Relaxed point defects in Sn3MgCa2Te6 (P-3m1)

Each is one defect in a periodic cell, named by the atoms that it adds and removes. Nearby atoms may have rearranged, and its site needn't be the most stable one. Unless it was free, the lattice is the bulk crystal's, which may come from another functional.

One interstitial H atom (Ca14HMg7Sn21Te42, charge +1), loosely relaxed in r2SCAN:
85
Lattice="8.9349 7.7379 0 11.1687 -3.8689 0 4.4675 0 -22.0652" pbc="T T T"
Te 11.18 -1.283 -20.187
Te 15.645 -1.282 -20.187
Te 8.947 2.588 -20.177
Te 13.405 2.606 -20.191
Te 17.87 2.587 -20.197
Te 22.356 2.604 -20.194
Te 15.656 6.455 -20.192
Ca 20.132 1.323 -18.364
Ca 13.413 -2.569 -18.317
Ca 6.698 1.276 -18.345
Ca 11.191 1.28 -18.341
Ca 15.622 1.298 -18.338
Ca 17.884 5.143 -18.332
Ca 13.426 5.181 -18.329
Te 17.908 0.004 -16.479
Te 4.474 -0.002 -16.432
Te 8.955 -0.017 -16.433
Te 13.406 0 -16.434
Te 11.169 3.873 -16.444
Te 15.644 3.86 -16.438
Te 20.11 3.861 -16.436
Sn 15.884 -1.154 -14.69
Sn 11.02 -1.211 -14.607
Sn 13.458 2.536 -14.567
Sn 17.9 2.649 -14.569
Sn 11.162 6.259 -14.623
Sn 15.571 6.429 -14.564
Sn 8.965 2.565 -14.517
H 13.776 -2.446 -14.077
Te 6.715 1.311 -12.66
Te 11.164 1.312 -12.654
Te 15.646 1.3 -12.659
Te 8.931 5.146 -12.657
Te 17.861 5.166 -12.658
Te 13.414 5.168 -12.648
Te 13.392 -2.567 -12.405
Mg 4.547 -0.038 -10.998
Mg 8.964 0.015 -11.016
Mg 13.441 0.108 -11
Mg 6.697 3.842 -11.012
Mg 19.937 3.778 -10.986
Mg 11.153 3.884 -11.014
Mg 15.625 3.873 -11.023
Te 11.193 -1.323 -9.482
Te 11.149 6.463 -9.463
Te 6.721 -1.293 -9.449
Te 15.646 -1.292 -9.419
Te 17.826 2.548 -9.43
Te 8.94 2.572 -9.437
Te 13.389 2.595 -9.444
Sn 13.397 -2.576 -7.522
Sn 6.704 1.31 -7.512
Sn 11.163 1.294 -7.517
Sn 15.603 1.274 -7.49
Sn 8.938 5.165 -7.511
Sn 13.407 5.198 -7.508
Sn 17.883 5.16 -7.504
Te 4.474 0.019 -5.654
Te 8.947 0.012 -5.654
Te 6.703 3.886 -5.653
Te 11.178 3.879 -5.669
Te 15.638 3.894 -5.659
Te 20.106 3.882 -5.656
Te 13.404 0.008 -5.649
Ca 6.708 -1.283 -3.771
Ca 11.169 -1.289 -3.766
Ca 4.476 2.588 -3.768
Ca 8.941 2.584 -3.777
Ca 13.407 2.587 -3.775
Ca 17.87 2.588 -3.774
Ca 11.173 6.448 -3.773
Te 8.939 -2.585 -1.903
Te 2.246 1.286 -1.912
Te 6.711 1.288 -1.906
Te 11.171 1.287 -1.91
Te 15.637 1.291 -1.912
Te 8.935 5.153 -1.915
Te 13.41 5.157 -1.909
Sn 0.016 0.006 -0.029
Sn 4.479 0.004 -0.019
Sn 8.939 0.005 -0.02
Sn 13.408 0.004 -0.02
Sn 6.709 3.877 -0.024
Sn 11.174 3.876 -0.031
Sn 15.642 3.872 -0.025

One interstitial H atom (Ca14HMg7Sn21Te42, atomic moments summing to 0.6 μB), loosely relaxed in r2SCAN:
85
Lattice="8.9349 7.7379 0 11.1687 -3.8689 0 4.4675 0 -22.0652" pbc="T T T"
Te 11.18 -1.28 -20.187
Te 15.65 -1.276 -20.195
Te 8.966 2.585 -20.209
Te 13.413 2.603 -20.187
Te 17.885 2.606 -20.217
Te 22.394 2.62 -20.22
Te 15.654 6.46 -20.196
Ca 20.201 1.343 -18.402
Ca 13.423 -2.562 -18.313
Ca 6.725 1.295 -18.33
Ca 11.19 1.288 -18.308
Ca 15.654 1.301 -18.335
Ca 13.427 5.183 -18.31
Ca 17.878 5.157 -18.321
Te 18.035 0.087 -16.61
Te 4.479 0.019 -16.446
Te 8.944 -0.025 -16.441
Te 13.428 -0.004 -16.445
Te 11.186 3.874 -16.441
Te 15.641 3.855 -16.444
Te 20.111 3.867 -16.446
Sn 15.872 -1.165 -14.706
Sn 8.955 2.582 -14.596
Sn 13.407 2.557 -14.585
Sn 17.897 2.58 -14.603
Sn 15.609 6.446 -14.574
Sn 11.156 -1.313 -14.538
Sn 11.152 6.44 -14.528
H 14.463 -1.983 -13.783
Te 15.624 1.242 -12.667
Te 6.65 1.307 -12.67
Te 11.146 1.296 -12.655
Te 8.928 5.135 -12.656
Te 17.836 5.158 -12.664
Te 13.395 5.152 -12.642
Te 13.159 -2.709 -12.427
Mg 4.437 -0.022 -11.022
Mg 8.912 -0.002 -11.049
Mg 13.371 -0.018 -11.032
Mg 17.839 -0.021 -11.044
Mg 15.606 3.847 -11.044
Mg 19.92 3.768 -10.954
Mg 11.156 3.854 -11.043
Te 6.688 -1.297 -9.456
Te 8.911 2.567 -9.451
Te 11.117 -1.281 -9.404
Te 15.617 -1.31 -9.434
Te 13.385 2.549 -9.449
Te 17.807 2.541 -9.423
Te 11.152 6.398 -9.398
Sn 13.38 -2.587 -7.531
Sn 6.679 1.291 -7.533
Sn 11.132 1.261 -7.545
Sn 15.583 1.272 -7.486
Sn 8.931 5.136 -7.495
Sn 13.359 5.158 -7.531
Sn 17.836 5.17 -7.499
Te 4.458 0.011 -5.658
Te 20.095 3.879 -5.653
Te 8.926 0.009 -5.646
Te 13.384 0.003 -5.643
Te 6.694 3.872 -5.647
Te 11.163 3.89 -5.64
Te 15.631 3.866 -5.635
Ca 6.696 -1.292 -3.778
Ca 11.16 -1.293 -3.771
Ca 4.473 2.582 -3.778
Ca 8.934 2.583 -3.774
Ca 13.398 2.581 -3.77
Ca 17.869 2.579 -3.776
Ca 11.168 6.457 -3.778
Te 8.939 -2.581 -1.908
Te 2.252 1.297 -1.919
Te 6.709 1.281 -1.909
Te 11.166 1.282 -1.908
Te 15.639 1.286 -1.908
Te 8.941 5.158 -1.92
Te 13.408 5.155 -1.91
Sn 0.029 0.015 -0.035
Sn 4.485 0.009 -0.015
Sn 8.946 0.004 -0.01
Sn 13.415 0.006 -0.017
Sn 6.721 3.867 -0.032
Sn 11.179 3.878 -0.022
Sn 15.639 3.884 -0.033
